Relaxed crystal structures

Ga3P4 (P63/mmc), relaxed in r2SCAN+rVV10:
{"group": "P6_3/mmc", "cell": {"a": 3.746, "c": 22.708}, "sites": [["Ga", "2c", "1/3", "2/3", 0.25], ["Ga", "4f", "1/3", "2/3", 0.5871], ["P", "4e", 0, 0, 0.0483], ["P", "4f", "1/3", "2/3", 0.6892]]}

Ga3P4 (Cmc21), relaxed in r2SCAN+rVV10:
{"group": "Cmc2_1", "cell": {"a": 3.813, "b": 52.965, "c": 5.454}, "sites": [["P", "4a", 0, 0.0162, 0.01], ["P", "4a", 0, 0.5151, 0.2436], ["Ga", "4a", 0, 0.549, 0.5216], ["P", "4a", 0, 0.0504, 0.7801], ["Ga", "4a", 0, 0.0867, 0.0349], ["P", "4a", 0, 0.5865, 0.2868], ["Ga", "4a", 0, 0.623, 0.5328], ["P", "4a", 0, 0.1229, 0.7842], ["Ga", "4a", 0, 0.1592, 0.033], ["P", "4a", 0, 0.6593, 0.2842], ["Ga", "4a", 0, 0.6956, 0.533], ["P", "4a", 0, 0.1955, 0.7841], ["Ga", "4a", 0, 0.2318, 0.033], ["P", "4a", 0, 0.7319, 0.2841]]}

Ga3P4 (P1), relaxed in r2SCAN+rVV10:
{"group": "P1", "cell": {"a": 5.391, "b": 5.42, "c": 48.08, "alpha": 89.07, "beta": 90.93, "gamma": 89.84}, "sites": [["Ga", "1a", 0, 0, 0], ["Ga", "1a", 0.5, 0.5, 0], ["Ga", "1a", 0.5082, 0.9918, 0.0568], ["Ga", "1a", 0.0082, 0.4918, 0.0568], ["Ga", "1a", 0.0164, 0.9836, 0.1136], ["Ga", "1a", 0.5165, 0.4836, 0.1137], ["Ga", "1a", 0.5245, 0.9753, 0.1705], ["Ga", "1a", 0.0247, 0.4754, 0.1705], ["Ga", "1a", 0.0326, 0.9674, 0.2271], ["Ga", "1a", 0.5331, 0.467, 0.2275], ["Ga", "1a", 0.5405, 0.9585, 0.2841], ["Ga", "1a", 0.0417, 0.4593, 0.2842], ["Ga", "1a", 0.0473, 0.9522, 0.339], ["Ga", "1a", 0.5509, 0.4498, 0.3428], ["Ga", "1a", 0.5667, 0.9484, 0.3978], ["Ga", "1a", 0.0522, 0.4306, 0.3985], ["Ga", "1a", 0.4918, 0.0082, 0.9432], ["Ga", "1a", 0.9918, 0.5082, 0.9432], ["Ga", "1a", 0.9836, 0.0164, 0.8864], ["Ga", "1a", 0.4836, 0.5164, 0.8863], ["Ga", "1a", 0.4753, 0.0247, 0.8295], ["Ga", "1a", 0.9755, 0.5245, 0.8295], ["Ga", "1a", 0.967, 0.0326, 0.7729], ["Ga", "1a", 0.4674, 0.533, 0.7725], ["Ga", "1a", 0.4584, 0.0415, 0.7159], ["Ga", "1a", 0.9597, 0.5406, 0.7158], ["Ga", "1a", 0.9492, 0.0476, 0.6609], ["Ga", "1a", 0.4518, 0.5504, 0.6572], ["Ga", "1a", 0.4533, 0.0512, 0.602], ["Ga", "1a", 0.9378, 0.5687, 0.6017], ["P", "1a", 0.2541, 0.2459, 0.0284], ["P", "1a", 0.7541, 0.7459, 0.0284], ["P", "1a", 0.7622, 0.2378, 0.0852], ["P", "1a", 0.2624, 0.7376, 0.0852], ["P", "1a", 0.2703, 0.2293, 0.142], ["P", "1a", 0.7707, 0.7296, 0.142], ["P", "1a", 0.7781, 0.2218, 0.1988], ["P", "1a", 0.2794, 0.7208, 0.1989], ["P", "1a", 0.2853, 0.2117, 0.2557], ["P", "1a", 0.7886, 0.7144, 0.2557], ["P", "1a", 0.7892, 0.2101, 0.3123], ["P", "1a", 0.3008, 0.7001, 0.3127], ["P", "1a", 0.2911, 0.182, 0.3692], ["P", "1a", 0.8208, 0.7068, 0.3694], ["P", "1a", 0.7459, 0.2541, 0.9715], ["P", "1a", 0.2459, 0.7541, 0.9715], ["P", "1a", 0.2378, 0.2624, 0.9147], ["P", "1a", 0.7376, 0.7622, 0.9147], ["P", "1a", 0.7297, 0.2704, 0.8579], ["P", "1a", 0.2293, 0.7707, 0.8579], ["P", "1a", 0.2219, 0.2793, 0.801], ["P", "1a", 0.7207, 0.7782, 0.8011], ["P", "1a", 0.7147, 0.2856, 0.7442], ["P", "1a", 0.2116, 0.7883, 0.7442], ["P", "1a", 0.2101, 0.3, 0.6872], ["P", "1a", 0.6993, 0.7898, 0.6876], ["P", "1a", 0.7132, 0.2931, 0.6305], ["P", "1a", 0.1854, 0.8187, 0.6307], ["P", "1a", 0.4343, 0.5716, 0.424], ["P", "1a", 0.7226, 0.2721, 0.4252], ["P", "1a", 0.412, 0.5797, 0.4712], ["P", "1a", 0.831, 0.5635, 0.4779], ["P", "1a", 0.8929, 0.9618, 0.4802], ["P", "1a", 0.3128, 0.9862, 0.4761], ["P", "1a", 0.2901, 0.4197, 0.5283], ["P", "1a", 0.874, 0.444, 0.5232], ["P", "1a", 0.8075, 0.0447, 0.5248], ["P", "1a", 0.3878, 0.0146, 0.5222], ["P", "1a", 0.3099, 0.4296, 0.5757], ["P", "1a", 0.6025, 0.7262, 0.5747]]}

Ga3P4 (Pmn21), relaxed in r2SCAN+rVV10:
{"group": "Pmn2_1", "cell": {"a": 3.816, "b": 53.214, "c": 5.435}, "sites": [["P", "2a", 0, 0.0161, 0.4941], ["P", "2a", 0, 0.9836, 0.2357], ["P", "2a", 0, 0.0496, 0.01], ["P", "2a", 0, 0.9514, 0.7491], ["Ga", "2a", 0, 0.9173, 0.0229], ["P", "2a", 0, 0.0839, 0.7833], ["Ga", "2a", 0, 0.1202, 0.0365], ["P", "2a", 0, 0.8799, 0.7889], ["Ga", "2a", 0, 0.8436, 0.035], ["P", "2a", 0, 0.1563, 0.7865], ["Ga", "2a", 0, 0.1926, 0.0351], ["P", "2a", 0, 0.8074, 0.7864], ["Ga", "2a", 0, 0.7712, 0.0351], ["P", "2a", 0, 0.2287, 0.7864], ["Ga", "2a", 0, 0.2649, 0.0351], ["P", "2a", 0, 0.7351, 0.7864], ["Ga", "2a", 0, 0.6989, 0.0351], ["P", "2a", 0, 0.3011, 0.7864], ["Ga", "2a", 0, 0.3373, 0.0351], ["P", "2a", 0, 0.6627, 0.7863], ["Ga", "2a", 0, 0.6266, 0.0351], ["P", "2a", 0, 0.3734, 0.7863], ["Ga", "2a", 0, 0.4096, 0.0351], ["P", "2a", 0, 0.5904, 0.7863], ["Ga", "2a", 0, 0.5542, 0.0351], ["P", "2a", 0, 0.4458, 0.7863], ["Ga", "2a", 0, 0.4819, 0.0351], ["P", "2a", 0, 0.5181, 0.7863]]}

Ga3P4 (Cm), relaxed in r2SCAN+rVV10:
{"group": "Cm", "cell": {"a": 6.641, "b": 132.705, "c": 3.861, "beta": 125.38}, "sites": [["P", "2a", 0.198, 0, 0.128], ["P", "2a", 0.7935, 0, 0.8481], ["P", "4b", 0.2078, 0.0128, 0.7636], ["P", "4b", 0.7876, 0.0129, 0.2169], ["P", "4b", 0.2062, 0.0251, 0.1482], ["P", "4b", 0.7976, 0.0251, 0.825], ["Ga", "4b", 0.3995, 0.0399, 0.1406], ["P", "4b", 0.6607, 0.0399, 0.903], ["Ga", "4b", 0.9159, 0.0543, 0.1518], ["P", "4b", 0.1617, 0.0546, 0.8951], ["Ga", "4b", 0.4144, 0.069, 0.15], ["P", "4b", 0.663, 0.0688, 0.8976], ["Ga", "4b", 0.9139, 0.0833, 0.149], ["P", "4b", 0.1632, 0.0834, 0.8979], ["Ga", "4b", 0.4138, 0.0979, 0.149], ["P", "4b", 0.6634, 0.0978, 0.898], ["Ga", "4b", 0.9138, 0.1123, 0.1489], ["P", "4b", 0.1633, 0.1123, 0.8979], ["Ga", "4b", 0.4139, 0.1268, 0.149], ["P", "4b", 0.6634, 0.1268, 0.8979], ["Ga", "4b", 0.9139, 0.1413, 0.149], ["P", "4b", 0.1634, 0.1413, 0.8979], ["Ga", "4b", 0.414, 0.1558, 0.149], ["P", "4b", 0.6634, 0.1558, 0.8979], ["Ga", "4b", 0.914, 0.1703, 0.149], ["P", "4b", 0.1635, 0.1703, 0.8979], ["Ga", "4b", 0.414, 0.1848, 0.149], ["P", "4b", 0.6635, 0.1848, 0.8979], ["Ga", "4b", 0.914, 0.1993, 0.149], ["P", "4b", 0.1635, 0.1993, 0.8979], ["Ga", "4b", 0.414, 0.2138, 0.149], ["P", "4b", 0.6635, 0.2138, 0.8979], ["Ga", "4b", 0.914, 0.2283, 0.149], ["P", "4b", 0.1635, 0.2283, 0.8979], ["Ga", "4b", 0.414, 0.2428, 0.149], ["P", "4b", 0.6635, 0.2428, 0.8979]]}

Ga3P4 (Cm), relaxed in r2SCAN+rVV10:
{"group": "Cm", "cell": {"a": 6.692, "b": 130.986, "c": 3.844, "beta": 124.66}, "sites": [["P", "2a", 0.165, 0, 0.995], ["P", "2a", 0.8156, 0, -0.0601], ["P", "4b", 0.3251, 0.0134, 0.4253], ["P", "4b", 0.6658, 0.013, 0.4637], ["P", "4b", 0.1215, 0.0228, 0.8192], ["P", "4b", 0.8403, 0.0255, -0.0444], ["Ga", "4b", 0.3486, 0.0379, -0.0795], ["P", "4b", 0.5989, 0.0387, 0.6582], ["Ga", "4b", 0.8573, 0.053, -0.0722], ["P", "4b", 0.1043, 0.0527, 0.6712], ["Ga", "4b", 0.3542, 0.0673, -0.0785], ["P", "4b", 0.6029, 0.0675, 0.6689], ["Ga", "4b", 0.854, 0.082, -0.0785], ["P", "4b", 0.1034, 0.0819, 0.6694], ["Ga", "4b", 0.3537, 0.0966, -0.0791], ["P", "4b", 0.6031, 0.0966, 0.669], ["Ga", "4b", 0.8538, 0.1112, -0.0791], ["P", "4b", 0.1032, 0.1112, 0.669], ["Ga", "4b", 0.3537, 0.1258, -0.0792], ["P", "4b", 0.6031, 0.1258, 0.6689], ["Ga", "4b", 0.8537, 0.1404, -0.0793], ["P", "4b", 0.1031, 0.1404, 0.6688], ["Ga", "4b", 0.3537, 0.155, -0.0794], ["P", "4b", 0.6031, 0.155, 0.6687], ["Ga", "4b", 0.8537, 0.1697, -0.0794], ["P", "4b", 0.1031, 0.1696, 0.6687], ["Ga", "4b", 0.3537, 0.1843, -0.0795], ["P", "4b", 0.6031, 0.1843, 0.6686], ["Ga", "4b", 0.8537, 0.1989, -0.0795], ["P", "4b", 0.1031, 0.1989, 0.6685], ["Ga", "4b", 0.3537, 0.2135, -0.0796], ["P", "4b", 0.6031, 0.2135, 0.6685], ["Ga", "4b", 0.8537, 0.2281, -0.0796], ["P", "4b", 0.1031, 0.2281, 0.6685], ["Ga", "4b", 0.3537, 0.2427, -0.0796], ["P", "4b", 0.6031, 0.2427, 0.6685]]}

Ga3P4 (C2), relaxed in r2SCAN+rVV10:
{"group": "C2", "cell": {"a": 29.12, "b": 5.44, "c": 20.569, "beta": 136.65}, "sites": [["P", "2a", 0, 0, 0], ["P", "4c", 0.105, 0.0008, 0.8617], ["Ga", "4c", 0.1623, 0.5064, 0.7977], ["Ga", "4c", 0.2129, 0.0046, 0.7287], ["Ga", "4c", 0.2668, 0.5005, 0.6647], ["Ga", "4c", 0.3133, 0.0004, 0.59], ["Ga", "4c", 0.3628, 0.4999, 0.5211], ["Ga", "4c", 0.4117, 0.0089, 0.4484], ["Ga", "4c", 0.4635, 0.5143, 0.3783], ["Ga", "4c", 0.511, -0.0077, 0.2998], ["Ga", "4c", 0.5571, 0.4983, 0.2241], ["Ga", "4c", 0.6073, -0.001, 0.1552], ["Ga", "4c", 0.6584, 0.501, 0.0869], ["Ga", "4c", 0.7168, 0.0008, 0.0269], ["P", "4c", 0.7742, 0.2539, 0.4636], ["P", "4c", 0.8236, 0.7535, 0.3945], ["P", "4c", 0.8755, 0.257, 0.3258], ["P", "4c", 0.9252, 0.759, 0.2527], ["P", "4c", 0.9667, 0.2495, 0.1699], ["P", "4c", 0.0182, 0.7477, 0.0996], ["P", "4c", 0.0712, 0.2556, 0.0299], ["P", "4c", 0.1267, 0.753, 0.963], ["P", "4c", 0.1896, 0.2345, 0.912], ["P", "4c", 0.2508, 0.7519, 0.853], ["P", "4c", 0.3025, 0.2469, 0.7882], ["P", "4c", 0.3539, 0.7564, 0.7168], ["P", "4c", 0.4026, 0.2504, 0.6479], ["P", "4c", 0.4497, 0.7571, 0.5719], ["P", "2b", 0, 0.7542, 0.5]]}

Ga3P4 (P3), relaxed in r2SCAN+rVV10:
{"group": "P3", "cell": {"a": 6.714, "c": 21.284}, "sites": [["P", "3d", 0.3487, 0.0788, 0.9782], ["P", "3d", 0.6449, 0.9215, -0.0041], ["Ga", "3d", 0.6662, -0.0096, 0.1061], ["P", "1a", 0, 0, 0.145], ["P", "1b", "1/3", "2/3", 0.1456], ["P", "1c", "2/3", "1/3", 0.1368], ["Ga", "1a", 0, 0, 0.2547], ["Ga", "1b", "1/3", "2/3", 0.2551], ["Ga", "1c", "2/3", "1/3", 0.2493], ["P", "3d", 0.3359, 0.0027, 0.2895], ["Ga", "3d", 0.3352, 0.0018, 0.3999], ["P", "3d", 0.667, -0.0008, 0.4364], ["Ga", "3d", 0.6674, 0.0004, 0.5467], ["P", "1a", 0, 0, 0.5839], ["P", "1b", "1/3", "2/3", 0.5824], ["P", "1c", "2/3", "1/3", 0.5837], ["Ga", "1a", 0, 0, 0.6952], ["Ga", "1b", "1/3", "2/3", 0.6928], ["Ga", "1c", "2/3", "1/3", 0.6951], ["P", "3d", 0.6636, -0.0032, 0.7313], ["Ga", "3d", 0.6602, -0.007, 0.8418], ["P", "3d", 0.3348, 0.012, 0.8762]]}

Ga3P4 (P1), relaxed in r2SCAN+rVV10:
{"group": "P1", "cell": {"a": 6.679, "b": 6.67, "c": 36.318, "alpha": 89.96, "beta": 90.25, "gamma": 120.16}, "sites": [["P", "1a", 0.276, 0.998, 0.957], ["P", "1a", 0.2502, 0.3113, 0.9651], ["P", "1a", 0.9272, 0.6909, 0.9651], ["P", "1a", 0.8798, 0.2017, 0.9562], ["P", "1a", 0.6792, 0.81, 0.9542], ["P", "1a", 0.28, 0.3451, 0.0263], ["P", "1a", 0.888, 0.674, 0.0259], ["P", "1a", 0.5937, 0.3243, 0.0336], ["P", "1a", 0.3752, 0.7093, 0.0331], ["P", "1a", 0.76, 0.9161, 0.0332], ["Ga", "1a", 0.5863, 0.338, 0.0987], ["Ga", "1a", 0.2665, 0.6715, 0.0965], ["Ga", "1a", 0.8994, 0.9936, 0.0966], ["P", "1a", 0.9245, 0.3393, 0.1177], ["P", "1a", 0.5849, 0.6644, 0.1226], ["P", "1a", 0.2444, 0.9984, 0.1164], ["Ga", "1a", 0.9235, 0.3356, 0.1828], ["Ga", "1a", 0.588, 0.6665, 0.1861], ["Ga", "1a", 0.251, 0.9996, 0.1819], ["P", "1a", 0.2522, 0.3306, 0.2055], ["P", "1a", 0.9241, 0.6674, 0.2056], ["P", "1a", 0.5869, 1.0036, 0.2047], ["Ga", "1a", 0.2543, 0.3322, 0.2701], ["Ga", "1a", 0.9252, 0.6683, 0.2701], ["Ga", "1a", 0.5889, 1.0033, 0.2695], ["P", "1a", 0.5899, 0.3356, 0.2917], ["P", "1a", 0.258, 0.6682, 0.2916], ["P", "1a", 0.921, 1.0001, 0.2916], ["Ga", "1a", 0.5915, 0.3354, 0.3563], ["Ga", "1a", 0.2589, 0.6688, 0.3563], ["Ga", "1a", 0.9239, 1.0015, 0.3562], ["P", "1a", 0.9252, 0.3354, 0.3779], ["P", "1a", 0.5917, 0.6684, 0.3781], ["P", "1a", 0.258, 1.0018, 0.3779], ["Ga", "1a", 0.9268, 0.3359, 0.4426], ["Ga", "1a", 0.5935, 0.6692, 0.4427], ["Ga", "1a", 0.2599, 1.0025, 0.4425], ["P", "1a", 0.2603, 0.3358, 0.4643], ["P", "1a", 0.927, 0.6691, 0.4643], ["P", "1a", 0.5935, 1.0026, 0.4643], ["Ga", "1a", 0.2621, 0.3366, 0.5289], ["Ga", "1a", 0.9288, 0.6697, 0.5289], ["Ga", "1a", 0.5952, 1.0032, 0.5289], ["P", "1a", 0.5956, 0.3366, 0.5507], ["P", "1a", 0.2622, 0.6698, 0.5507], ["P", "1a", 0.9289, 1.0032, 0.5505], ["Ga", "1a", 0.5973, 0.3372, 0.6154], ["Ga", "1a", 0.2639, 0.6704, 0.6153], ["Ga", "1a", 0.9308, 1.0039, 0.6151], ["P", "1a", 0.9307, 0.3365, 0.637], ["P", "1a", 0.5981, 0.6713, 0.6369], ["P", "1a", 0.2638, 1.0037, 0.637], ["Ga", "1a", 0.9323, 0.3366, 0.7016], ["Ga", "1a", 0.6003, 0.6726, 0.7015], ["Ga", "1a", 0.2655, 1.0043, 0.7017], ["P", "1a", 0.2683, 0.3398, 0.7231], ["P", "1a", 0.9324, 0.6692, 0.7232], ["P", "1a", 0.5979, 1.0045, 0.7236], ["Ga", "1a", 0.2727, 0.3428, 0.7876], ["Ga", "1a", 0.9338, 0.667, 0.7878], ["Ga", "1a", 0.5978, 1.005, 0.7885], ["P", "1a", 0.6011, 0.3392, 0.8114], ["P", "1a", 0.2659, 0.6698, 0.811], ["P", "1a", 0.9376, 1.0058, 0.8067], ["Ga", "1a", 0.6045, 0.3415, 0.8769], ["Ga", "1a", 0.2664, 0.6683, 0.8763], ["Ga", "1a", 0.9365, 1.0087, 0.8701], ["P", "1a", 0.9309, 0.3237, 0.8968], ["P", "1a", 0.6134, 0.6899, 0.8951], ["P", "1a", 0.2605, 1.0038, 0.8959]]}

Ga3P4 (Cm), relaxed in r2SCAN+rVV10:
{"group": "Cm", "cell": {"a": 6.672, "b": 11.555, "c": 36.457, "beta": 90.44}, "sites": [["P", "2a", 0.274, 0, 0.959], ["P", "4b", 0.0846, 0.1517, 0.9702], ["P", "4b", 0.7707, 0.0995, 0.9604], ["P", "4b", 0.0806, 0.1488, 0.0313], ["P", "2a", 0.8871, 0, 0.0411], ["P", "4b", 0.3897, 0.0965, 0.0416], ["Ga", "2a", 0.8944, 0, 0.1063], ["Ga", "4b", 0.8906, 0.3421, 0.1044], ["P", "2a", 0.2227, 0, 0.1304], ["P", "4b", 0.2276, 0.33, 0.1248], ["Ga", "2a", 0.2269, 0, 0.1936], ["Ga", "4b", 0.2291, 0.332, 0.1898], ["P", "2a", 0.5658, 0, 0.2121], ["P", "4b", 0.5609, 0.3319, 0.213], ["Ga", "2a", 0.5675, 0, 0.2766], ["Ga", "4b", 0.5642, 0.3322, 0.2773], ["P", "2a", 0.9004, 0, 0.2987], ["P", "4b", 0.8991, 0.3343, 0.2987], ["Ga", "2a", 0.9023, 0, 0.363], ["Ga", "4b", 0.9022, 0.3338, 0.3631], ["P", "2a", 0.2363, 0, 0.3848], ["P", "4b", 0.2366, 0.3332, 0.3846], ["Ga", "2a", 0.2392, 0, 0.4491], ["Ga", "4b", 0.2393, 0.3333, 0.449], ["P", "2a", 0.5735, 0, 0.4707], ["P", "4b", 0.5735, 0.3332, 0.4707], ["Ga", "2a", 0.5762, 0, 0.5351], ["Ga", "4b", 0.5763, 0.3332, 0.535], ["P", "2a", 0.9106, 0, 0.5566], ["P", "4b", 0.9105, 0.3333, 0.5568], ["Ga", "2a", 0.9133, 0, 0.6209], ["Ga", "4b", 0.9132, 0.3333, 0.6211], ["P", "2a", 0.2471, 0, 0.6427], ["P", "4b", 0.2476, 0.3337, 0.6427], ["Ga", "2a", 0.2498, 0, 0.707], ["Ga", "4b", 0.2504, 0.334, 0.7071], ["P", "2a", 0.5824, 0, 0.729], ["P", "4b", 0.5854, 0.3325, 0.7285], ["Ga", "2a", 0.5833, 0, 0.7936], ["Ga", "4b", 0.5895, 0.3314, 0.7928], ["P", "2a", 0.9228, 0, 0.8118], ["P", "4b", 0.9211, 0.332, 0.8162], ["Ga", "2a", 0.9205, 0, 0.8748], ["Ga", "4b", 0.9243, 0.3309, 0.8814], ["P", "2a", 0.2499, 0, 0.8989], ["P", "4b", 0.2599, 0.3419, 0.9014]]}

Ga3P4 (P-1), relaxed in r2SCAN+rVV10:
{"group": "P-1", "cell": {"a": 3.862, "b": 6.447, "c": 22.329, "alpha": 85.76, "beta": 85.72, "gamma": 89.98}, "sites": [["Ga", "2i", 0.0229, 0.1867, 0.4458], ["Ga", "2i", 0.1091, 0.7386, 0.252], ["Ga", "2i", 0.1534, 0.2597, 0.1519], ["Ga", "2i", 0.3176, 0.2167, 0.8959], ["Ga", "2i", 0.4146, 0.7746, 0.6998], ["Ga", "2i", 0.4562, 0.3008, 0.5996], ["P", "2i", 0.0234, 0.816, 0.4475], ["P", "2i", 0.1061, 0.3673, 0.2511], ["P", "2i", 0.1591, 0.8934, 0.1529], ["P", "2i", 0.2999, 0.1245, 1.0004], ["P", "2i", 0.3105, 0.6285, 0.9909], ["P", "2i", 0.3276, 0.5889, 0.8935], ["P", "2i", 0.4124, 0.1459, 0.699], ["P", "2i", 0.4572, 0.6684, 0.6006]]}

Ga3P4 (P1), no spin, relaxed in r2SCAN+rVV10:
{"group": "P1", "cell": {"a": 3.856, "b": 6.41, "c": 22.322, "alpha": 93.96, "beta": 85.65, "gamma": 90.01}, "sites": [["P", "1a", 0.3, 0.125, 0], ["P", "1a", 0.3111, 0.617, 0.9917], ["P", "1a", 0.6992, 0.3733, 0.0063], ["P", "1a", 0.6986, 0.8757, 0.0027], ["Ga", "1a", 0.6802, 0.4799, 0.1082], ["P", "1a", 0.6779, 0.8501, 0.1023], ["Ga", "1a", 0.1577, 0.9984, 0.1495], ["P", "1a", 0.1575, 0.3669, 0.1558], ["Ga", "1a", 0.1084, 0.5197, 0.2543], ["P", "1a", 0.109, 0.8904, 0.2497], ["Ga", "1a", 0.5872, 0.0302, 0.2999], ["P", "1a", 0.587, 0.4029, 0.3028], ["Ga", "1a", 0.5433, 0.5544, 0.4019], ["P", "1a", 0.5436, 0.926, 0.3997], ["Ga", "1a", 0.0218, 0.0657, 0.4493], ["P", "1a", 0.0218, 0.4381, 0.4507], ["Ga", "1a", 0.9783, 0.5899, 0.5501], ["P", "1a", 0.9779, 0.9617, 0.5489], ["Ga", "1a", 0.4562, 0.1013, 0.5982], ["P", "1a", 0.4567, 0.4736, 0.5992], ["Ga", "1a", 0.4138, 0.6257, 0.6986], ["P", "1a", 0.412, 0.9974, 0.6977], ["Ga", "1a", 0.8902, 0.137, 0.7468], ["P", "1a", 0.8924, 0.5092, 0.748], ["Ga", "1a", 0.845, 0.6655, 0.8472], ["P", "1a", 0.8395, 0.0324, 0.846], ["Ga", "1a", 0.3156, 0.165, 0.8955], ["P", "1a", 0.3249, 0.5399, 0.8937]]}

Ga3P4 (P21), no spin, relaxed in r2SCAN+rVV10:
{"group": "P2_1", "cell": {"a": 3.841, "b": 6.397, "c": 44.613, "beta": 90.71}, "sites": [["Ga", "2a", 0.0036, 0, 0.0247], ["Ga", "2a", 0.0178, 0.5, 0.1235], ["Ga", "2a", 0.0251, 0, 0.173], ["Ga", "2a", 0.039, 0.5002, 0.2715], ["Ga", "2a", 0.0471, 0.0004, 0.3216], ["Ga", "2a", 0.0529, 0.497, 0.4188], ["Ga", "2a", 0.4428, 0.5035, 0.6039], ["Ga", "2a", 0.451, 0.0006, 0.6546], ["Ga", "2a", 0.464, 0.5001, 0.7527], ["Ga", "2a", 0.4715, 0.0001, 0.8025], ["Ga", "2a", 0.4857, 0.5, 0.9011], ["Ga", "2a", 0.4929, 0, 0.9506], ["P", "2a", 0.0036, 0.3722, 0.0248], ["P", "2a", 0.0179, 0.8722, 0.1235], ["P", "2a", 0.0249, 0.3722, 0.173], ["P", "2a", 0.0397, 0.8724, 0.272], ["P", "2a", 0.0456, 0.3725, 0.321], ["P", "2a", 0.0612, 0.8698, 0.4198], ["P", "2a", 0.0689, 0.921, 0.47], ["P", "2a", 0.07, 0.4225, 0.4706], ["P", "2a", 0.449, 0.3726, 0.6536], ["P", "2a", 0.4487, 0.8719, 0.6053], ["P", "2a", 0.4645, 0.8723, 0.753], ["P", "2a", 0.4704, 0.6697, 0.4768], ["P", "2a", 0.4713, 0.3723, 0.8023], ["P", "2a", 0.4759, 0.1738, 0.473], ["P", "2a", 0.4857, 0.8722, 0.9011], ["P", "2a", 0.4929, 0.3722, 0.9506]]}
